Relaxed structures: I4/mcm Cr5B3(112) on P63/mmc Li3As(0001)

2 cells of Cr5B3(112) on 6 of Li3As(0001), with [1-10] along [1-100]; the film is strained by +4.6% and −1.5% in the plane and −0.3% along its normal. The learned potential PET-MAD placed the film on the substrate, for up to three pairs of terminations. DFT then relaxed up to 6 Å on each side of the interface, with the rest of the substrate held and the rest of the film rigid, and the same atoms of each slab alone.

The interface (36 As, 48 B, 80 Cr and 108 Li atoms), relaxed in r2SCAN+rVV10:
272
Lattice="0 7.5257 0 -13.0349 0 0 0 0 48" pbc="T T F"
Li -10.861 1.254 6.709
Li -6.516 1.254 6.709
Li -2.171 1.254 6.709
Li -13.033 5.017 6.709
Li -8.688 5.017 6.709
Li -4.343 5.017 6.709
As -8.69 2.508 7.855
As -4.345 2.508 7.855
As 0 2.508 7.855
As -10.862 6.271 7.855
As -6.517 6.271 7.855
As -2.172 6.271 7.855
Li -10.863 3.762 7.972
Li -6.518 3.762 7.972
Li -2.173 3.762 7.972
Li -8.691 7.524 7.972
Li -4.346 7.524 7.972
Li -0.001 7.524 7.972
Li -10.866 1.252 9.2
Li -6.521 1.252 9.2
Li -2.176 1.252 9.2
Li -8.693 5.015 9.2
Li -4.348 5.015 9.2
Li -0.003 5.015 9.2
Li -8.694 2.509 10.461
Li -4.349 2.509 10.461
Li -0.004 2.509 10.461
Li -10.866 6.272 10.461
Li -6.521 6.272 10.461
Li -2.176 6.272 10.461
Li -8.69 0 11.74
Li -4.345 0 11.74
Li 0 0 11.74
As -10.862 1.254 11.74
As -6.517 1.254 11.74
As -2.172 1.254 11.74
Li -10.862 3.763 11.74
Li -6.517 3.763 11.74
Li -2.172 3.763 11.74
As -8.69 5.017 11.74
As -4.345 5.017 11.74
As 0 5.017 11.74
Li -8.69 2.509 13.025
Li -4.345 2.509 13.025
Li 0 2.509 13.025
Li -10.862 6.271 13.025
Li -6.517 6.271 13.025
Li -2.172 6.271 13.025
Li -10.862 1.254 14.33
Li -6.517 1.254 14.33
Li -2.172 1.254 14.33
Li -8.69 5.017 14.33
Li -4.345 5.017 14.33
Li 0 5.017 14.33
Li -8.69 0 15.614
Li -4.345 0 15.614
Li 0 0 15.614
As -8.69 2.509 15.614
As -4.345 2.509 15.614
As 0 2.509 15.614
Li -10.862 3.763 15.614
Li -6.517 3.763 15.614
Li -2.172 3.763 15.614
As -10.862 6.271 15.614
As -6.517 6.271 15.614
As -2.172 6.271 15.614
Li -10.862 1.254 16.899
Li -6.517 1.254 16.899
Li -2.172 1.254 16.899
Li -8.69 5.017 16.899
Li -4.345 5.017 16.899
Li 0 5.017 16.899
Li -8.69 2.509 18.204
Li -4.345 2.509 18.204
Li 0 2.509 18.204
Li -10.862 6.271 18.204
Li -6.517 6.271 18.204
Li -2.172 6.271 18.204
Li -8.69 0 19.488
Li -4.345 0 19.488
Li 0 0 19.488
As -10.862 1.254 19.488
As -6.517 1.254 19.488
As -2.172 1.254 19.488
Li -10.862 3.763 19.488
Li -6.517 3.763 19.488
Li -2.172 3.763 19.488
As -8.69 5.017 19.488
As -4.345 5.017 19.488
As 0 5.017 19.488
Li -8.69 2.509 20.773
Li -4.345 2.509 20.773
Li 0 2.509 20.773
Li -10.862 6.271 20.773
Li -6.517 6.271 20.773
Li -2.172 6.271 20.773
Li -10.862 1.254 22.078
Li -6.517 1.254 22.078
Li -2.172 1.254 22.078
Li -8.69 5.017 22.078
Li -4.345 5.017 22.078
Li 0 5.017 22.078
Li -8.69 0 23.362
Li -4.345 0 23.362
Li 0 0 23.362
As -8.69 2.509 23.362
As -4.345 2.509 23.362
As 0 2.509 23.362
Li -10.862 3.763 23.362
Li -6.517 3.763 23.362
Li -2.172 3.763 23.362
As -10.862 6.271 23.362
As -6.517 6.271 23.362
As -2.172 6.271 23.362
Li -6.486 1.293 24.521
Li -10.834 1.306 24.566
Li -2.181 1.258 24.613
Li -8.798 5.019 24.554
Li -4.197 5.02 24.628
Li -0.062 4.878 24.675
Li -8.647 2.408 25.937
Li -13.013 2.357 25.974
Li -4.349 2.679 26.03
Li -6.374 6.211 25.961
Li -11.481 6.597 26.115
Li -2.029 6.257 26.172
Li -4.32 0.126 26.479
Li -8.739 7.453 26.67
As -6.503 1.295 26.949
As -10.77 1.366 27.042
As -2.224 1.256 27.133
As -0.025 4.883 27.289
As -4.287 5.13 27.285
Li -2.174 3.769 27.663
Li -10.788 3.839 27.824
Li -6.392 3.697 27.864
As -8.538 5.379 28.204
Li -0.532 7.18 28.308
Li -0.025 2.324 28.422
Li -6.406 6.849 28.462
Li -8.471 1.554 28.569
Li -4.155 2.173 28.712
Li -3.401 7.068 28.737
Li -10.541 7.201 28.855
Cr -0.619 4.729 29.945
B -5.287 3.878 30.045
B -11.744 5.562 30.04
B -5.268 5.586 30.027
B -11.735 3.848 30.062
B -8.442 6.601 30.108
B -1.867 2.976 30.163
Cr -7.205 4.718 30.197
Cr -3.245 4.731 30.21
B -8.408 2.905 30.348
Cr -9.736 4.724 30.319
B -1.836 6.478 30.259
B -4.663 0.943 30.755
B -11.221 0.974 30.769
Cr -6.372 2.269 30.907
Cr -12.888 2.276 31.005
Cr -12.861 7.178 30.976
Cr -6.351 7.168 31.03
Cr -8.906 0.959 31.149
Cr -2.305 0.959 31.097
Cr -3.903 2.831 31.322
Cr -3.893 6.608 31.347
Cr -10.42 2.819 31.36
Cr -10.455 6.617 31.396
Cr -12.087 4.717 31.997
Cr -5.547 4.718 32.014
Cr -1.581 3.459 32.205
Cr -8.084 5.999 32.186
Cr -1.576 5.978 32.23
Cr -8.091 3.45 32.276
B -3.364 4.72 32.328
B -9.892 4.722 32.373
Cr -11.317 0.967 32.931
Cr -4.784 0.966 32.897
B -9.308 0.074 33.017
B -2.784 0.075 32.991
B -9.317 1.85 33.027
B -2.788 1.851 32.986
B -6.036 2.811 33.021
B -12.558 6.626 33.035
B -12.569 2.825 33.056
B -6.036 6.63 33.057
Cr -7.287 0.967 33.182
Cr -0.78 0.96 33.171
B -8.755 4.745 33.775
B -2.247 4.718 33.771
Cr -10.507 3.415 33.897
Cr -3.986 3.407 33.874
Cr -10.51 6.042 33.889
Cr -3.977 6.037 33.878
Cr -13.03 4.725 34.138
Cr -6.508 4.727 34.132
Cr -1.563 2.836 34.533
Cr -8.084 6.617 34.544
Cr -1.567 6.611 34.541
Cr -8.099 2.843 34.565
Cr -9.646 0.962 34.95
Cr -3.129 0.962 34.95
Cr -12.191 2.253 35.15
Cr -5.673 2.253 35.15
Cr -12.192 7.2 35.149
Cr -5.674 7.2 35.149
B -7.432 0.963 35.321
B -0.914 0.963 35.321
Cr -8.876 4.725 35.893
Cr -2.358 4.725 35.893
B -10.123 2.847 36.033
B -3.605 2.847 36.033
B -6.865 3.834 36.035
B -0.348 3.834 36.035
B -6.865 5.618 36.036
B -0.348 5.618 36.036
B -10.124 6.605 36.034
B -3.607 6.605 36.034
Cr -11.372 4.726 36.175
Cr -4.855 4.726 36.175
B -12.831 0.963 36.726
B -6.314 0.963 36.726
Cr -8.077 2.253 36.906
Cr -1.56 2.253 36.906
Cr -8.078 7.197 36.906
Cr -1.56 7.197 36.906
Cr -10.625 0.964 37.101
Cr -4.107 0.964 37.101
Cr -12.181 2.852 37.533
Cr -5.664 2.852 37.533
Cr -12.182 6.602 37.536
Cr -5.665 6.602 37.536
Cr -7.273 4.726 37.963
Cr -0.756 4.726 37.963
Cr -9.768 3.458 38.174
Cr -3.25 3.458 38.174
Cr -9.768 5.996 38.173
Cr -3.251 5.996 38.173
B -11.524 4.726 38.338
B -5.007 4.726 38.338
Cr -12.988 0.965 38.84
Cr -6.471 0.965 38.84
B -10.977 0.073 39.01
B -4.459 0.073 39.01
B -10.976 1.855 39.008
B -4.459 1.855 39.008
B -7.723 2.836 39.008
B -1.206 2.836 39.008
B -7.72 6.617 39.004
B -1.203 6.617 39.004
Cr -8.993 0.964 39.143
Cr -2.476 0.964 39.143
Cr -12.188 3.397 39.852
Cr -5.67 3.397 39.852
B -10.456 4.726 39.889
B -3.939 4.726 39.889
Cr -12.185 6.055 39.852
Cr -5.668 6.055 39.852
Cr -8.187 4.73 40.064
Cr -1.67 4.73 40.064
Cr -9.636 2.819 40.455
Cr -3.119 2.819 40.455
Cr -9.636 6.634 40.456
Cr -3.118 6.634 40.456
Cr -11.336 0.968 40.837
Cr -4.818 0.968 40.837
Cr -7.337 2.056 40.954
Cr -0.819 2.056 40.954
Cr -7.334 7.401 40.951
Cr -0.817 7.401 40.951
B -9.18 0.964 41.331
B -2.663 0.964 41.331

The strained slab of I4/mcm Cr5B3(112) alone (48 B and 80 Cr atoms), relaxed in r2SCAN+rVV10:
128
Lattice="0 7.5257 0 -13.0349 0 0 0 0 25.6" pbc="T T F"
B -11.743 3.88 7.129
B -5.226 3.88 7.129
B -11.743 5.573 7.129
B -5.226 5.573 7.129
Cr -7.177 4.726 7.298
Cr -0.659 4.726 7.298
B -8.411 2.938 7.367
B -1.893 2.938 7.367
Cr -9.71 4.726 7.43
Cr -3.192 4.726 7.43
B -8.411 6.514 7.367
B -1.893 6.514 7.367
B -11.211 0.964 7.852
B -4.693 0.964 7.852
Cr -12.89 2.283 8.038
Cr -6.372 2.283 8.038
Cr -12.89 7.17 8.038
Cr -6.372 7.17 8.038
Cr -8.866 0.963 8.228
Cr -2.349 0.963 8.228
Cr -10.435 2.822 8.438
Cr -3.917 2.822 8.438
Cr -10.435 6.631 8.438
Cr -3.917 6.631 8.438
Cr -12.106 4.726 9.101
Cr -5.589 4.726 9.101
Cr -8.091 3.458 9.363
Cr -1.574 3.458 9.363
Cr -8.091 5.994 9.363
Cr -1.574 5.994 9.363
B -9.898 4.726 9.459
B -3.38 4.726 9.459
Cr -11.341 0.963 10.014
Cr -4.824 0.963 10.014
B -9.326 0.077 10.109
B -2.809 0.077 10.109
B -9.326 1.85 10.109
B -2.809 1.85 10.109
B -12.567 2.825 10.146
B -6.05 2.825 10.146
B -12.567 6.628 10.146
B -6.05 6.628 10.146
Cr -7.296 0.963 10.269
Cr -0.779 0.963 10.269
B -8.778 4.726 10.888
B -2.26 4.726 10.888
Cr -10.521 3.411 10.986
Cr -4.004 3.411 10.986
Cr -10.522 6.042 10.985
Cr -4.004 6.042 10.985
Cr -6.517 4.726 11.255
Cr 0 4.726 11.255
Cr -8.104 2.837 11.655
Cr -1.586 2.837 11.655
Cr -8.105 6.615 11.656
Cr -1.587 6.615 11.656
Cr -9.662 0.963 12.058
Cr -3.144 0.963 12.058
Cr -12.206 2.253 12.258
Cr -5.689 2.253 12.258
Cr -12.207 7.201 12.257
Cr -5.69 7.201 12.257
B -7.447 0.963 12.429
B -0.93 0.963 12.429
Cr -8.891 4.725 13.001
Cr -2.374 4.725 13.001
B -10.138 2.847 13.141
B -3.621 2.847 13.141
B -6.881 3.834 13.143
B -0.363 3.834 13.143
B -6.88 5.619 13.144
B -0.363 5.619 13.144
B -10.14 6.605 13.142
B -3.622 6.605 13.142
Cr -11.388 4.726 13.283
Cr -4.87 4.726 13.283
B -12.847 0.963 13.834
B -6.329 0.963 13.834
Cr -8.093 2.254 14.014
Cr -1.575 2.254 14.014
Cr -8.093 7.197 14.014
Cr -1.576 7.197 14.014
Cr -10.64 0.964 14.209
Cr -4.123 0.964 14.209
Cr -12.196 2.852 14.642
Cr -5.679 2.852 14.642
Cr -12.197 6.602 14.644
Cr -5.68 6.602 14.644
Cr -7.289 4.727 15.072
Cr -0.771 4.727 15.072
Cr -9.783 3.458 15.282
Cr -3.266 3.458 15.282
Cr -9.784 5.997 15.282
Cr -3.267 5.997 15.282
B -11.54 4.727 15.446
B -5.022 4.727 15.446
Cr -13.004 0.966 15.948
Cr -6.486 0.966 15.948
B -10.992 0.073 16.118
B -4.475 0.073 16.118
B -10.992 1.856 16.116
B -4.474 1.856 16.116
B -7.739 2.837 16.116
B -1.221 2.837 16.116
B -7.736 6.617 16.112
B -1.218 6.617 16.112
Cr -9.009 0.964 16.251
Cr -2.491 0.964 16.251
Cr -12.203 3.398 16.96
Cr -5.686 3.398 16.96
B -10.472 4.727 16.997
B -3.954 4.727 16.997
Cr -12.201 6.055 16.96
Cr -5.683 6.055 16.96
Cr -8.203 4.73 17.172
Cr -1.685 4.73 17.172
Cr -9.652 2.82 17.563
Cr -3.134 2.82 17.563
Cr -9.651 6.635 17.564
Cr -3.134 6.635 17.564
Cr -11.351 0.969 17.946
Cr -4.834 0.969 17.946
Cr -7.352 2.057 18.062
Cr -0.835 2.057 18.062
Cr -7.35 7.401 18.059
Cr -0.833 7.401 18.059
B -9.196 0.965 18.439
B -2.678 0.965 18.439
